Relaxed point defects in CdMg15O16 (Cmmm)

Each is one defect in a periodic cell, named by the atoms that it adds and removes. Nearby atoms may have rearranged, and its site needn't be the most stable one. Unless it was free, the lattice is the bulk crystal's, which may come from another functional.

One O vacancy (Cd4Mg60O63, charge +2), loosely relaxed in r2SCAN:
127
Lattice="0 0 -11.9852 8.4937 6.0104 -5.9926 8.4937 -6.0104 -5.9926" pbc="T T T"
O 14.767 0.024 -21.018
O 12.722 -1.513 -19.476
O 12.728 1.508 -19.489
Mg 14.814 1.534 -19.475
Mg 10.653 4.462 -19.484
O 10.607 -0.016 -17.979
Mg 12.703 0 -17.975
O 14.746 0.002 -17.995
O 10.633 2.994 -17.977
Mg 12.742 2.998 -17.979
Cd 8.493 5.997 -17.972
O 10.577 -3.044 -17.93
O 8.495 -1.567 -16.481
Mg 10.629 -1.503 -16.481
O 12.721 -1.526 -16.481
O 8.495 1.463 -16.481
Mg 10.626 1.491 -16.482
O 12.726 1.508 -16.481
O 8.491 4.342 -16.481
Mg 10.677 4.448 -16.481
O 6.411 -3.045 -15.032
O 10.578 -3.044 -15.029
Mg 4.284 0 -14.987
O 6.381 -0.016 -14.984
Mg 8.493 0.024 -14.97
O 10.606 -0.016 -14.984
Mg 12.703 0 -14.988
O 14.746 0.002 -14.973
Mg 8.493 2.929 -14.976
O 6.354 2.994 -14.984
O 10.632 2.994 -14.985
Mg 12.742 2.998 -14.983
Cd 8.494 5.997 -14.991
Mg 8.494 -2.809 -14.859
O 8.497 -4.323 -13.564
O 4.266 -1.513 -13.486
Mg 6.358 -1.481 -13.467
Mg 10.629 -1.48 -13.466
O 12.722 -1.513 -13.487
O 8.494 -1.443 -13.457
Mg 2.174 1.534 -13.486
O 4.26 1.508 -13.473
Mg 6.371 1.498 -13.481
O 8.494 1.476 -13.486
Mg 10.616 1.498 -13.482
O 12.727 1.507 -13.474
Mg 14.813 1.533 -13.489
O 8.492 4.336 -13.505
Mg 6.335 4.462 -13.478
Mg 10.653 4.462 -13.477
Cd 8.494 -6.008 -11.98
O 6.363 -2.996 -12
O 10.625 -2.996 -12
Mg 8.494 -2.929 -11.971
Mg 4.313 -0.012 -11.994
O 6.379 -0.002 -11.989
Mg 8.493 0.011 -11.976
O 10.608 -0.001 -11.989
Mg 12.673 -0.012 -11.995
O 14.766 0.023 -11.951
Mg 8.493 2.941 -11.989
Mg 4.284 3.011 -11.995
O 6.364 2.997 -11.99
O 10.622 2.997 -11.99
Mg 12.703 3.011 -11.996
O 2.219 0.025 -11.944
Mg 6.327 -4.474 -10.489
Mg 10.661 -4.475 -10.488
O 8.496 -4.312 -10.489
O 4.266 -1.508 -10.488
Mg 6.373 -1.494 -10.488
O 8.494 -1.47 -10.489
Mg 10.614 -1.494 -10.489
O 12.722 -1.508 -10.489
Mg 2.384 1.51 -10.487
O 4.329 1.509 -10.488
Mg 6.394 1.497 -10.489
O 8.495 1.473 -10.489
Mg 10.595 1.497 -10.488
O 12.661 1.509 -10.489
Mg 14.606 1.51 -10.491
O 8.493 4.315 -10.489
Mg 6.34 4.471 -10.489
Mg 10.648 4.471 -10.488
Cd 8.493 -6.008 -8.997
O 6.363 -2.996 -8.977
O 10.624 -2.996 -8.977
Mg 8.494 -2.928 -9.006
O 2.221 0.024 -9.026
Mg 4.314 -0.013 -8.982
O 6.379 -0.001 -8.988
Mg 8.493 0.012 -9.002
O 10.608 -0.001 -8.988
Mg 12.673 -0.013 -8.983
Mg 8.493 2.941 -8.988
Mg 4.284 3.011 -8.981
O 6.364 2.996 -8.987
O 10.623 2.997 -8.987
Mg 12.704 3.012 -8.981
O 4.266 -1.513 -7.49
Mg 6.358 -1.48 -7.51
Mg 10.63 -1.48 -7.511
O 8.494 -1.442 -7.52
Mg 2.175 1.533 -7.489
O 4.262 1.508 -7.503
Mg 6.372 1.499 -7.495
O 8.495 1.476 -7.491
Mg 10.618 1.499 -7.496
O 8.493 4.336 -7.472
Mg 6.335 4.461 -7.501
O 8.494 -4.322 -7.413
Mg 8.494 -2.808 -6.119
O 2.242 0.002 -6.005
Mg 4.285 0 -5.989
O 6.381 -0.016 -5.993
Mg 8.494 0.025 -6.007
Mg 8.494 2.929 -6.001
Mg 4.246 2.998 -5.994
O 6.355 2.994 -5.992
O 6.41 -3.044 -5.948
O 4.268 -1.526 -4.496
Mg 6.36 -1.503 -4.496
O 4.263 1.508 -4.496
Mg 6.363 1.491 -4.495
Mg 6.311 4.448 -4.496
O 2.241 0.003 -2.982
Mg 4.246 2.998 -2.998

One Mg vacancy (Cd4Mg59O64, charge -1, atomic moments summing to 0.9 μB), loosely relaxed in r2SCAN:
127
Lattice="0 0 -11.9852 8.4937 6.0104 -5.9926 8.4937 -6.0104 -5.9926" pbc="T T T"
Mg 12.737 -3.005 -20.965
O 14.77 -0.005 -20.972
O 12.739 -1.499 -19.489
Mg 10.624 1.489 -19.469
O 12.729 1.508 -19.484
Mg 10.65 4.445 -19.495
Mg 10.661 -4.458 -19.401
O 10.616 -2.89 -18.08
Mg 8.553 -2.936 -17.973
Mg 8.499 -0.002 -17.98
O 10.611 0.013 -17.982
Mg 12.694 -0.015 -17.977
O 14.741 0.002 -17.977
Mg 8.499 2.936 -17.975
O 10.634 2.968 -17.98
Mg 12.735 3.007 -17.977
Cd 8.56 -5.958 -17.932
O 8.262 -4.271 -16.48
Mg 10.626 -1.591 -16.479
O 8.488 -1.471 -16.48
O 12.725 -1.515 -16.481
O 8.488 1.465 -16.479
Mg 10.625 1.483 -16.48
O 12.73 1.509 -16.481
O 8.489 4.314 -16.479
Cd 8.562 -5.961 -15.022
O 6.33 -2.979 -14.972
Mg 8.559 -2.936 -14.987
Mg 4.277 0.003 -14.974
O 6.37 0.001 -14.982
Mg 8.5 -0.002 -14.98
O 10.613 0.014 -14.977
Mg 12.695 -0.014 -14.985
O 14.743 0.001 -14.987
Mg 8.499 2.937 -14.983
O 6.353 2.985 -14.983
O 10.634 2.966 -14.98
Mg 12.735 3.007 -14.981
O 10.62 -2.89 -14.879
Mg 10.662 -4.461 -13.563
Mg 6.338 -4.469 -13.484
O 8.484 -4.305 -13.488
O 4.267 -1.519 -13.491
Mg 6.366 -1.489 -13.476
O 8.479 -1.455 -13.473
Mg 10.627 -1.482 -13.468
O 12.741 -1.497 -13.47
O 4.258 1.506 -13.479
Mg 6.358 1.498 -13.474
O 8.496 1.473 -13.48
Mg 10.625 1.491 -13.491
O 12.731 1.505 -13.475
O 8.478 4.323 -13.495
Mg 10.656 4.448 -13.468
Mg 6.331 4.468 -13.482
O 2.231 -0.134 -12.107
Cd 8.498 -6.006 -11.992
O 6.349 -2.99 -11.983
O 10.637 -2.989 -11.969
Mg 12.737 -3.004 -11.994
Mg 8.502 -2.928 -11.988
O 6.38 -0.006 -11.991
Mg 8.487 -0.001 -11.987
O 10.614 0.006 -11.978
Mg 12.705 -0.008 -11.991
O 14.773 -0.004 -11.991
Mg 8.485 2.935 -11.986
O 6.366 2.997 -11.993
O 10.63 2.988 -11.982
Mg 4.245 0.048 -11.936
Mg 4.175 2.955 -11.933
Mg 6.329 -4.473 -10.488
Mg 10.661 -4.473 -10.489
O 8.486 -4.307 -10.488
Mg 2.168 -1.505 -10.485
O 4.257 -1.51 -10.487
Mg 6.361 -1.487 -10.486
O 8.495 -1.464 -10.487
Mg 10.626 -1.502 -10.488
O 12.737 -1.5 -10.487
O 4.398 1.497 -10.487
Mg 6.387 1.497 -10.485
O 8.502 1.466 -10.487
Mg 10.62 1.495 -10.488
O 12.721 1.504 -10.487
Mg 14.775 1.539 -10.488
O 8.497 4.31 -10.486
Mg 6.321 4.459 -10.488
Cd 8.498 -6.006 -8.985
O 6.35 -2.99 -8.994
O 10.636 -2.989 -9.008
Mg 8.501 -2.929 -8.987
Mg 4.244 0.045 -9.033
O 6.38 -0.007 -8.982
Mg 8.486 -0.001 -8.987
O 10.613 0.006 -8.998
Mg 12.706 -0.008 -8.982
Mg 8.486 2.936 -8.987
Mg 4.179 2.956 -9.04
O 6.369 2.998 -8.98
O 10.631 2.986 -8.992
Mg 12.735 3.007 -8.987
O 2.23 -0.132 -8.873
Mg 6.338 -4.466 -7.493
O 8.485 -4.308 -7.487
O 4.269 -1.521 -7.483
Mg 6.364 -1.491 -7.496
O 8.479 -1.454 -7.501
Mg 10.626 -1.481 -7.507
O 4.26 1.509 -7.494
Mg 6.359 1.498 -7.499
O 8.496 1.475 -7.494
O 8.483 4.325 -7.475
Mg 6.332 4.468 -7.493
Mg 4.242 -3.002 -5.997
O 6.328 -2.98 -6.002
O 2.243 -0.006 -5.97
Mg 4.276 0.002 -6.002
O 6.369 0.002 -5.991
O 6.354 2.986 -5.991
Mg 2.162 -1.529 -4.495
O 4.26 -1.517 -4.494
Mg 6.367 -1.5 -4.496
O 4.268 1.511 -4.495
Mg 6.363 1.495 -4.495
Mg 6.348 4.468 -4.494
O 2.243 -0.007 -3.016

One Cd vacancy (Cd3Mg60O64, charge -1, atomic moments summing to 0.9 μB), relaxed in r2SCAN:
127
Lattice="0 0 -11.9852 8.4937 6.0104 -5.9926 8.4937 -6.0104 -5.9926" pbc="T T T"
O 14.745 -0.003 -20.968
Mg 10.624 -1.509 -19.479
O 12.724 -1.511 -19.478
O 12.724 1.507 -19.477
Mg 14.823 1.528 -19.494
Mg 10.594 4.522 -19.421
Mg 8.497 -3.003 -17.978
O 10.63 -2.99 -17.981
O 10.613 -0.001 -17.981
Mg 12.7 -0.002 -17.98
O 14.738 -0.002 -17.983
O 10.629 2.985 -17.979
O 8.496 -1.466 -16.483
Mg 10.623 -1.508 -16.483
O 12.723 -1.511 -16.483
O 8.496 1.467 -16.483
Mg 10.623 1.505 -16.481
O 12.723 1.508 -16.484
Mg 14.824 1.527 -16.469
O 8.495 -4.285 -16.449
O 8.496 4.282 -16.445
O 6.356 -2.992 -14.981
O 10.636 -2.992 -14.982
Mg 8.496 -2.933 -14.982
Mg 4.284 -0.002 -14.971
O 6.381 -0.002 -14.982
Mg 8.497 -0.002 -14.984
O 10.614 -0.002 -14.984
Mg 12.711 -0.002 -14.972
O 14.747 -0.002 -14.997
Mg 8.496 2.929 -14.979
O 6.357 2.989 -14.981
O 10.636 2.988 -14.98
O 8.497 -4.35 -13.505
O 4.266 -1.516 -13.486
Mg 6.359 -1.501 -13.487
O 8.495 -1.474 -13.482
Mg 10.631 -1.502 -13.487
O 12.723 -1.517 -13.488
O 4.269 1.513 -13.486
Mg 6.36 1.498 -13.487
O 8.496 1.468 -13.482
Mg 10.632 1.496 -13.487
O 12.725 1.512 -13.486
O 8.495 4.342 -13.502
Mg 6.33 4.479 -13.5
Mg 2.106 1.483 -13.429
Mg 14.889 1.483 -13.43
Mg 4.242 -3 -11.988
O 6.367 -3 -11.988
O 10.625 -3.002 -11.989
Mg 8.496 -2.941 -11.987
O 2.264 -0.002 -11.986
Mg 4.27 -0.001 -11.987
O 6.38 -0.002 -11.987
Mg 8.497 -0.002 -11.988
O 10.614 -0.002 -11.988
Mg 12.724 -0.004 -11.988
O 14.729 -0.002 -11.99
Mg 8.495 2.938 -11.987
Mg 4.242 2.997 -11.987
O 6.366 2.997 -11.987
O 10.625 2.995 -11.987
Mg 12.75 2.996 -11.987
O 8.498 -4.348 -10.474
Mg 2.103 -1.488 -10.546
O 4.267 -1.517 -10.489
Mg 6.359 -1.5 -10.488
O 8.495 -1.472 -10.493
Mg 10.632 -1.502 -10.489
O 12.723 -1.518 -10.489
Mg 2.102 1.484 -10.548
O 4.268 1.513 -10.488
Mg 6.36 1.498 -10.488
O 8.496 1.469 -10.494
Mg 10.632 1.497 -10.488
O 12.725 1.512 -10.49
O 8.495 4.345 -10.469
Mg 6.329 4.478 -10.475
Cd 0.003 0 -9.135
Mg 4.25 -3.008 -8.991
O 6.357 -2.992 -8.996
O 10.636 -2.993 -8.995
Mg 8.497 -2.933 -8.997
O 2.247 -0.003 -8.979
Mg 4.283 -0.002 -9.004
O 6.38 -0.002 -8.992
Mg 8.497 -0.002 -8.992
O 10.613 -0.004 -8.993
Mg 12.71 -0.002 -9.004
Mg 8.496 2.929 -8.994
Mg 4.249 3.003 -8.992
O 6.357 2.988 -8.994
O 10.637 2.988 -8.995
Cd 8.497 6.007 -8.848
O 8.496 -4.287 -7.531
Mg 2.169 -1.533 -7.507
O 4.269 -1.512 -7.492
Mg 6.369 -1.509 -7.494
O 8.496 -1.471 -7.492
Mg 2.169 1.527 -7.509
O 4.268 1.507 -7.492
Mg 6.368 1.504 -7.493
O 8.496 1.462 -7.493
Mg 10.623 1.504 -7.496
O 8.497 4.281 -7.528
Mg 6.396 4.521 -7.436
O 6.363 -2.99 -5.997
Cd 0.003 -0.003 -5.995
O 2.254 -0.003 -5.994
Mg 4.292 -0.002 -5.995
O 6.379 -0.003 -5.995
Mg 8.496 -0.002 -5.995
Mg 4.256 3.01 -5.996
O 6.363 2.985 -5.994
Mg 8.495 2.998 -5.998
Mg 6.398 -4.527 -4.555
Mg 6.392 4.522 -4.555
Mg 2.169 -1.533 -4.482
O 4.268 -1.511 -4.498
Mg 6.369 -1.508 -4.496
Mg 2.168 1.527 -4.483
O 4.268 1.507 -4.498
Mg 6.368 1.505 -4.496
Mg 4.25 -3.008 -2.999
O 2.249 -0.002 -3.008
Mg 4.249 3.003 -2.999

One interstitial O atom (Cd4Mg60O65, charge -2), loosely relaxed in r2SCAN:
129
Lattice="0 0 -11.9852 8.4937 6.0104 -5.9926 8.4937 -6.0104 -5.9926" pbc="T T T"
Mg 12.74 -2.998 -20.953
O 14.75 0 -20.982
Mg 12.741 2.999 -20.953
Mg 10.621 -1.477 -19.469
O 12.73 -1.489 -19.47
Mg 10.621 1.478 -19.466
O 12.73 1.49 -19.47
Mg 10.659 -4.414 -19.38
Mg 10.659 4.416 -19.378
O 10.632 -2.954 -17.957
O 10.614 0 -17.971
Mg 12.739 0.001 -17.977
O 14.785 0.002 -17.992
O 10.631 2.956 -17.954
O 8.469 -4.293 -16.479
O 8.472 -1.454 -16.478
Mg 10.625 -1.486 -16.48
O 12.741 -1.492 -16.48
O 8.473 1.454 -16.478
Mg 10.626 1.486 -16.479
O 12.741 1.494 -16.479
O 8.467 4.294 -16.478
O 6.337 -2.986 -14.993
O 10.632 -2.953 -15.003
Mg 8.465 -2.922 -14.992
O 6.328 0.001 -14.986
Mg 8.463 0 -14.985
O 10.613 0 -14.987
Mg 12.738 0.001 -14.983
O 14.784 0.002 -14.968
Mg 8.464 2.922 -14.993
O 6.337 2.988 -14.992
O 10.632 2.957 -15.003
Mg 10.66 -4.415 -13.58
Mg 10.659 4.419 -13.58
Mg 6.362 -4.479 -13.47
O 8.466 -4.271 -13.509
Mg 6.336 -1.497 -13.48
Mg 10.62 -1.479 -13.49
O 12.73 -1.489 -13.489
O 8.478 -1.448 -13.495
O 8.479 1.449 -13.496
Mg 6.336 1.499 -13.479
Mg 10.62 1.479 -13.492
O 12.73 1.491 -13.489
O 8.464 4.27 -13.51
Mg 6.361 4.48 -13.469
O 4.307 -1.59 -13.435
O 4.308 1.591 -13.435
Mg 4.274 -3.019 -11.97
O 6.333 -2.976 -12.005
Mg 12.74 -2.999 -12.005
Mg 8.455 -2.914 -11.995
O 10.627 -2.93 -12.005
Cd 0.035 0 -12.006
Mg 4.245 0.001 -12.002
O 6.361 0 -11.987
Mg 8.47 0.001 -11.984
O 10.616 0.002 -11.994
Mg 12.715 0 -11.991
O 14.75 0 -11.979
Mg 8.454 2.915 -11.994
O 10.628 2.933 -12.01
Mg 4.273 3.021 -11.971
O 6.332 2.977 -12.004
Mg 12.742 2.999 -12.005
O 2.237 0.002 -11.807
Mg 6.388 -4.474 -10.486
Mg 10.608 -4.28 -10.488
O 8.345 -4.135 -10.485
Mg 2.166 -1.53 -10.486
O 4.274 -1.536 -10.486
Mg 6.351 -1.498 -10.486
Mg 10.608 -1.454 -10.487
O 12.72 -1.499 -10.487
O 8.49 -1.415 -10.486
O 8.49 1.417 -10.486
Mg 2.167 1.534 -10.487
O 4.275 1.539 -10.487
Mg 6.351 1.499 -10.486
Mg 10.608 1.459 -10.488
O 12.72 1.5 -10.487
O 8.338 4.134 -10.485
Mg 10.612 4.276 -10.485
Mg 6.385 4.477 -10.487
O 2.238 0.003 -9.164
Mg 4.274 -3.019 -9.003
O 6.333 -2.975 -8.968
Mg 8.454 -2.914 -8.977
O 10.627 -2.929 -8.968
Cd 0.034 0.001 -8.966
Mg 4.246 0.002 -8.973
O 6.36 0 -8.985
Mg 8.469 0.001 -8.988
O 10.615 0.003 -8.981
Mg 12.715 0 -8.982
Mg 8.453 2.914 -8.976
O 10.627 2.93 -8.964
Mg 4.273 3.021 -9.003
O 6.332 2.976 -8.968
Mg 6.362 -4.479 -7.503
O 8.466 -4.27 -7.462
O 4.306 -1.589 -7.538
Mg 6.336 -1.497 -7.492
O 8.478 -1.448 -7.477
O 8.479 1.449 -7.476
Mg 6.337 1.499 -7.493
O 4.309 1.591 -7.539
O 8.463 4.27 -7.461
Mg 6.361 4.48 -7.504
O 2.377 0 -6.65
O 6.338 -2.987 -5.979
Mg 8.465 -2.921 -5.979
Cd 0.145 -0.001 -5.984
Mg 4.174 0.003 -6.017
O 6.329 0.001 -5.987
Mg 8.464 0 -5.987
Mg 8.463 2.922 -5.978
O 6.337 2.988 -5.98
Mg 6.34 -4.475 -4.493
O 4.219 -1.531 -4.494
Mg 6.309 -1.489 -4.494
O 1.597 -0.003 -4.491
O 4.22 1.533 -4.494
Mg 6.309 1.492 -4.494
Mg 6.34 4.475 -4.494
Cd 0.145 -0.001 -3
Mg 4.173 0.002 -2.972
O 2.378 -0.001 -2.334

One interstitial O atom (Cd4Mg60O65, charge -1, atomic moments summing to 0.9 μB), relaxed in r2SCAN:
129
Lattice="0 0 -11.9852 8.4937 6.0104 -5.9926 8.4937 -6.0104 -5.9926" pbc="T T T"
O 14.753 0 -20.978
Mg 12.748 -2.987 -20.948
Mg 12.748 2.988 -20.948
Mg 10.617 -1.472 -19.462
O 12.733 -1.49 -19.466
Mg 10.617 1.473 -19.462
O 12.733 1.491 -19.467
Mg 10.646 -4.406 -19.373
Mg 10.646 4.407 -19.374
O 10.628 -2.955 -17.956
Mg 12.759 -2.988 -17.964
O 10.614 0.001 -17.972
Mg 12.738 0.001 -17.973
O 14.798 0.001 -17.983
O 10.628 2.957 -17.956
Mg 12.759 2.99 -17.964
Mg 10.657 -4.474 -16.479
O 8.476 -4.3 -16.479
O 8.465 -1.454 -16.479
Mg 10.619 -1.484 -16.479
O 12.743 -1.493 -16.479
O 8.465 1.456 -16.479
Mg 10.62 1.486 -16.48
O 12.744 1.494 -16.479
O 8.474 4.301 -16.479
Mg 10.657 4.476 -16.479
O 6.338 -2.99 -14.985
O 10.628 -2.955 -15.003
Mg 12.759 -2.988 -14.994
Mg 8.461 -2.921 -14.993
O 6.317 0.001 -14.984
Mg 8.459 0.001 -14.987
O 10.613 0.001 -14.986
Mg 12.738 0.001 -14.985
O 14.798 0.001 -14.977
Mg 8.46 2.922 -14.993
O 6.337 2.991 -14.985
O 10.628 2.957 -15.003
Mg 12.759 2.99 -14.994
Mg 10.646 -4.403 -13.586
Mg 10.646 4.405 -13.585
Mg 6.363 -4.48 -13.472
O 8.474 -4.28 -13.496
Mg 6.327 -1.491 -13.487
Mg 10.616 -1.472 -13.497
O 12.732 -1.49 -13.492
O 8.471 -1.45 -13.495
Mg 6.327 1.493 -13.486
O 8.472 1.451 -13.495
Mg 10.616 1.473 -13.497
O 12.733 1.491 -13.491
O 8.472 4.281 -13.496
Mg 6.362 4.481 -13.471
O 4.273 -1.562 -13.448
O 4.273 1.564 -13.448
O 6.343 -2.983 -11.99
Mg 12.748 -2.987 -12.01
Mg 8.454 -2.91 -12.002
O 10.623 -2.921 -12.014
Mg 4.257 0.001 -11.987
O 6.357 0.001 -11.985
Mg 8.465 0.001 -11.991
O 10.612 0.001 -11.993
Mg 12.72 0 -11.991
O 14.753 0 -11.982
Mg 8.453 2.911 -12.002
O 10.622 2.923 -12.014
O 6.343 2.984 -11.989
Mg 12.748 2.989 -12.009
O 2.246 0.001 -11.842
Mg 6.378 -4.478 -10.486
O 8.428 -4.211 -10.485
Mg 10.622 -4.184 -10.485
O 4.274 -1.535 -10.486
Mg 6.349 -1.495 -10.486
O 12.718 -1.498 -10.486
O 8.487 -1.436 -10.486
Mg 10.612 -1.435 -10.487
O 8.487 1.437 -10.486
Mg 10.612 1.435 -10.487
O 4.274 1.536 -10.486
Mg 6.349 1.497 -10.486
O 12.718 1.499 -10.487
O 8.425 4.212 -10.485
Mg 10.621 4.184 -10.485
Mg 6.377 4.479 -10.486
O 2.247 0.001 -9.13
O 6.343 -2.983 -8.982
Mg 8.453 -2.91 -8.97
O 10.622 -2.921 -8.958
Cd 0.031 0.001 -8.967
Mg 4.258 0.001 -8.986
O 6.357 0.001 -8.987
Mg 8.466 0 -8.981
O 10.613 0.001 -8.982
Mg 12.72 0 -8.983
Mg 8.453 2.911 -8.97
O 10.622 2.922 -8.958
O 6.343 2.984 -8.983
Mg 6.362 -4.48 -7.501
O 8.473 -4.28 -7.475
O 4.273 -1.562 -7.525
Mg 6.327 -1.491 -7.485
O 8.472 -1.45 -7.477
Mg 6.327 1.493 -7.485
O 8.472 1.451 -7.478
O 4.274 1.564 -7.525
O 8.471 4.281 -7.475
Mg 6.362 4.482 -7.501
O 2.26 0.001 -6.582
O 6.338 -2.99 -5.987
Mg 8.461 -2.921 -5.979
Mg 4.14 0.001 -5.987
O 6.318 0.001 -5.987
Mg 8.46 0.001 -5.985
Mg 8.46 2.922 -5.979
O 6.338 2.991 -5.987
Cd 0.133 0.001 -5.946
Mg 6.34 -4.477 -4.494
O 4.225 -1.561 -4.493
Mg 6.307 -1.487 -4.493
O 1.964 0 -4.502
Mg 6.307 1.489 -4.493
O 4.226 1.562 -4.493
Mg 6.34 4.477 -4.494
Cd 0.134 0.001 -3.042
Mg 4.14 0.001 -3
O 2.26 0.001 -2.411
Cd 0.03 0 -0.022

One interstitial Mg atom (Cd4Mg61O64, charge +2), loosely relaxed in r2SCAN:
129
Lattice="0 0 -11.9852 8.4937 6.0104 -5.9926 8.4937 -6.0104 -5.9926" pbc="T T T"
O 14.745 0 -20.971
Mg 12.747 -2.955 -20.944
Mg 12.746 2.956 -20.945
Mg 10.619 -1.474 -19.453
O 12.728 -1.499 -19.467
Mg 14.825 -1.523 -19.473
Mg 10.619 1.475 -19.453
O 12.728 1.499 -19.467
Mg 14.824 1.523 -19.473
Mg 10.647 -4.435 -19.422
Mg 10.648 4.437 -19.423
O 10.631 -2.978 -17.967
Mg 12.743 -2.979 -17.957
Mg 8.491 -2.93 -17.967
Mg 8.49 0 -17.971
O 10.608 0 -17.972
Mg 12.707 0 -17.971
O 14.76 0 -17.974
Mg 8.491 2.929 -17.968
O 10.63 2.979 -17.968
Mg 12.743 2.979 -17.958
Mg 10.642 -4.457 -16.478
O 8.49 -4.306 -16.478
O 8.472 -1.462 -16.479
Mg 10.616 -1.489 -16.478
O 12.73 -1.505 -16.479
Mg 14.822 -1.529 -16.479
O 8.472 1.462 -16.479
Mg 10.616 1.488 -16.48
O 12.73 1.504 -16.479
Mg 14.823 1.529 -16.479
O 8.487 4.305 -16.479
Mg 10.641 4.456 -16.479
O 6.342 -2.989 -14.976
O 10.63 -2.98 -14.99
Mg 12.743 -2.98 -15
Mg 8.491 -2.93 -14.99
O 6.36 0 -14.96
Mg 8.49 -0.001 -14.986
O 10.608 0 -14.987
Mg 12.706 -0.001 -14.988
O 14.76 0 -14.988
Mg 8.49 2.929 -14.99
O 6.342 2.989 -14.976
O 10.63 2.979 -14.992
Mg 12.743 2.979 -15.001
Mg 4.465 0.004 -14.524
Mg 10.647 -4.437 -13.533
O 8.513 -4.311 -13.475
O 8.484 -1.463 -13.487
Mg 10.619 -1.475 -13.506
O 12.727 -1.501 -13.492
Mg 14.825 -1.524 -13.486
O 8.483 1.461 -13.487
Mg 10.618 1.474 -13.507
O 12.728 1.499 -13.493
Mg 14.825 1.523 -13.486
O 8.511 4.311 -13.475
Mg 10.647 4.435 -13.535
O 4.275 -1.551 -13.415
Mg 6.409 -1.544 -13.448
Mg 6.41 1.545 -13.446
O 4.276 1.554 -13.413
O 6.364 -3.001 -11.977
Mg 12.748 -2.957 -12.013
Mg 8.452 -2.903 -12.017
O 10.624 -2.929 -12.019
Cd 0 0 -11.978
O 2.251 0 -11.977
O 6.364 0 -11.986
Mg 8.489 -0.001 -11.989
O 10.612 -0.001 -11.993
Mg 12.713 -0.001 -11.997
O 14.746 -0.001 -11.99
Mg 8.451 2.902 -12.018
O 10.623 2.926 -12.022
O 6.364 3.001 -11.976
Mg 12.747 2.955 -12.015
Mg 4.279 0.001 -11.878
O 8.496 -4.292 -10.485
Mg 10.438 -4.069 -10.485
O 4.264 -1.52 -10.487
Mg 6.367 -1.504 -10.486
O 8.495 -1.468 -10.486
O 12.716 -1.505 -10.487
Mg 10.625 -1.404 -10.487
Mg 10.625 1.402 -10.488
O 4.264 1.52 -10.485
Mg 6.367 1.503 -10.486
O 8.495 1.467 -10.486
O 12.715 1.504 -10.487
Mg 10.437 4.066 -10.491
O 8.495 4.291 -10.487
Mg 4.279 0 -9.092
O 6.363 -3.001 -8.996
Mg 8.451 -2.902 -8.955
O 10.623 -2.927 -8.953
Cd 0 0 -8.995
O 2.251 0 -8.989
O 6.363 0 -8.986
Mg 8.488 -0.001 -8.984
O 10.612 0 -8.981
Mg 12.712 0 -8.978
Mg 8.451 2.903 -8.955
O 10.623 2.93 -8.954
O 6.364 3 -8.995
O 4.275 -1.552 -7.558
O 4.275 1.551 -7.557
O 8.513 -4.311 -7.497
Mg 6.41 -1.545 -7.524
O 8.484 -1.462 -7.485
Mg 6.409 1.544 -7.523
O 8.484 1.462 -7.486
O 8.511 4.311 -7.497
Mg 4.462 -0.002 -6.442
O 2.313 -0.003 -6.063
O 6.343 -2.989 -5.996
Cd 0.013 0 -5.999
O 6.36 -0.001 -6.011
O 6.343 2.988 -5.996
Mg 6.331 -4.478 -4.494
O 4.217 -1.579 -4.497
Mg 6.363 -1.506 -4.493
Mg 3.27 -0.001 -4.49
Mg 6.363 1.506 -4.493
O 4.22 1.577 -4.492
Mg 6.331 4.477 -4.494
Cd 0.012 0 -2.988
O 2.315 0.006 -2.916
